Crystal record: Zr2GaC (P63/mmc)

Zr2GaC was derived from Hf2GaC (P63/mmc; itself a constructed crystal) by replacing Hf by Zr.

Method
The geometry is from r2SCAN (our DFT code, 500 eV cutoff) under symmetry constraints. Values from the hybrid HSE06 (our DFT code) and PBEsol (our DFT code) follow a separate relaxation.

Computing times, on virtual CPUs of a shared AMD EPYC server
Method | k-points | One run
r2SCAN (our DFT code) | 12×12×3 | 33 s on 1 CPU
PBEsol (our DFT code) | 12×12×3 | 22 s on 1 CPU
MS0 (VASP) | 12×12×3 | not given
r2SCAN+SOC (our DFT code) | 12×12×3 | 92 s on 6 CPUs
HSEsol (our DFT code) | 10×10×3 | 33 s on 6 CPUs
HSE06 (our DFT code) | 10×10×3 | 32 s on 6 CPUs
One run is the wall time to compute the 8-atom cell from scratch, at fixed geometry with those k-points, plus any analysis of its bands, orbitals and charges, which differs between methods.

The formation energy's elemental references include diamond-cubic C. The resistivity is only the part that phonons cause in a perfect, ordered crystal, by the Boltzmann equation with harmonic phonons and no thermal expansion. In tests, half of 74 compounds measured 1.1 to 2 times r2SCAN's value, or 1.2 to 2.1 times PBEsol's, in part from their defects. A quarter measured more, carbides often several times as much, and a few about a third less than was computed. The mean over directions is the inverse of the mean conductivity, and is near a polycrystal's value. HSE06 tends to make a metal's bands too wide and its moments too large, so a GGA is often nearer to measurement.

Structure
The crystal is hexagonal, P63/mmc (No. 194), with a = 3.333 Å, c = 14.140 Å. Its sites are C 2a (0, 0, 0); Ga 2c (1/3, 2/3, 1/4); Zr 4f (2/3, 1/3, 0.0894).

Properties
Property | Method and value
Formation energy (eV/atom) | r2SCAN gives −0.866, HSE06 gives −0.882, PBEsol gives −0.803
Volume per atom (Å³) | r2SCAN gives 17.01, HSE06 gives 16.91, PBEsol gives 16.60
Resistivity from phonons at 300 K (mean over directions), in μΩ cm | PBEsol gives 24.9
Bulk modulus (GPa) | PBEsol gives 138

It has no band gap in r2SCAN, and the states at the Fermi level are mainly Zr d. It has none in HSEsol or HSE06 either.

Stability
At 0 K, r2SCAN finds an imaginary vibration in a supercell of 576 atoms, which may only come from too few k-points, though PBEsol finds no imaginary vibration in a supercell of 400 atoms.